Relaxed structures: Sc3Sb2Te

In Sc3Sb2Te, one Te atom in 6 was replaced by P or Cl. All runs used one cell of 36 atoms, in which the atoms and the lattice relaxed.

Sc3Sb2Te (P63/mmc), relaxed in HSE06:
{"group": "P6_3/mmc", "cell": {"a": 4.156, "c": 20.25}, "sites": [["Sb", "4f", "1/3", "2/3", 0.5824], ["Sc", "2a", 0, 0, 0], ["Sc", "4f", "1/3", "2/3", 0.1597], ["Te", "2b", 0, 0, 0.25]]}

P substituting for Te in Sc3Sb2Te (P63/mmc), 1 in 6, relaxed in r2SCAN:
{"group": "P-62m", "cell": {"a": 7.178, "c": 20.314}, "sites": [["P", "1a", 0, 0, 0], ["Sb", "6i", 0, 0.3314, 0.3311], ["Sb", "6i", 0, 0.6569, 0.1646], ["Sc", "2e", 0, 0, 0.2459], ["Sc", "4h", "1/3", "2/3", 0.2486], ["Sc", "6i", 0, 0.3071, 0.084], ["Sc", "6i", 0, 0.6656, 0.4098], ["Te", "1b", 0, 0, 0.5], ["Te", "2c", "1/3", "2/3", 0], ["Te", "2d", "1/3", "2/3", 0.5]]}

P substituting for Te in Sc3Sb2Te (P63/mmc), 1 in 6, relaxed in PBEsol:
{"group": "P-62m", "cell": {"a": 7.082, "c": 20.04}, "sites": [["P", "1a", 0, 0, 0], ["Sb", "6i", 0, 0.3306, 0.331], ["Sb", "6i", 0, 0.6553, 0.1647], ["Sc", "2e", 0, 0, 0.2454], ["Sc", "4h", "1/3", "2/3", 0.2491], ["Sc", "6i", 0, 0.307, 0.0836], ["Sc", "6i", 0, 0.6652, 0.4104], ["Te", "1b", 0, 0, 0.5], ["Te", "2c", "1/3", "2/3", 0], ["Te", "2d", "1/3", "2/3", 0.5]]}

P substituting for Te in Sc3Sb2Te (P63/mmc), 1 in 6, relaxed in HSE06:
{"group": "P-62m", "cell": {"a": 7.157, "c": 20.214}, "sites": [["P", "1a", 0, 0, 0], ["Sb", "6i", 0, 0.3311, 0.3312], ["Sb", "6i", 0, 0.6561, 0.1646], ["Sc", "2e", 0, 0, 0.2457], ["Sc", "4h", "1/3", "2/3", 0.2489], ["Sc", "6i", 0, 0.3067, 0.0842], ["Sc", "6i", 0, 0.6655, 0.4098], ["Te", "1b", 0, 0, 0.5], ["Te", "2c", "1/3", "2/3", 0], ["Te", "2d", "1/3", "2/3", 0.5]]}

Cl substituting for Te in Sc3Sb2Te (P63/mmc), 1 in 6, relaxed in r2SCAN:
{"group": "P-62m", "cell": {"a": 7.204, "c": 20.338}, "sites": [["Cl", "1a", 0, 0, 0], ["Sb", "6i", 0, 0.3335, 0.3319], ["Sb", "6i", 0, 0.6685, 0.1666], ["Sc", "2e", 0, 0, 0.2493], ["Sc", "4h", "1/3", "2/3", 0.2495], ["Sc", "6i", 0, 0.3389, 0.0904], ["Sc", "6i", 0, 0.6666, 0.4096], ["Te", "1b", 0, 0, 0.5], ["Te", "2c", "1/3", "2/3", 0], ["Te", "2d", "1/3", "2/3", 0.5]]}

Cl substituting for Te in Sc3Sb2Te (P63/mmc), 1 in 6, relaxed in PBEsol:
{"group": "P-62m", "cell": {"a": 7.106, "c": 20.049}, "sites": [["Cl", "1a", 0, 0, 0], ["Sb", "6i", 0, 0.3331, 0.3316], ["Sb", "6i", 0, 0.6664, 0.1666], ["Sc", "2e", 0, 0, 0.2488], ["Sc", "4h", "1/3", "2/3", 0.2495], ["Sc", "6i", 0, 0.3347, 0.0893], ["Sc", "6i", 0, 0.6665, 0.4101], ["Te", "1b", 0, 0, 0.5], ["Te", "2c", "1/3", "2/3", 0], ["Te", "2d", "1/3", "2/3", 0.5]]}

Cl substituting for Te in Sc3Sb2Te (P63/mmc), 1 in 6, relaxed in HSE06:
{"group": "P-62m", "cell": {"a": 7.183, "c": 20.232}, "sites": [["Cl", "1a", 0, 0, 0], ["Sb", "6i", 0, 0.3337, 0.3319], ["Sb", "6i", 0, 0.6689, 0.1668], ["Sc", "2e", 0, 0, 0.2495], ["Sc", "4h", "1/3", "2/3", 0.2495], ["Sc", "6i", 0, 0.3392, 0.0908], ["Sc", "6i", 0, 0.6667, 0.4094], ["Te", "1b", 0, 0, 0.5], ["Te", "2c", "1/3", "2/3", 0], ["Te", "2d", "1/3", "2/3", 0.5]]}
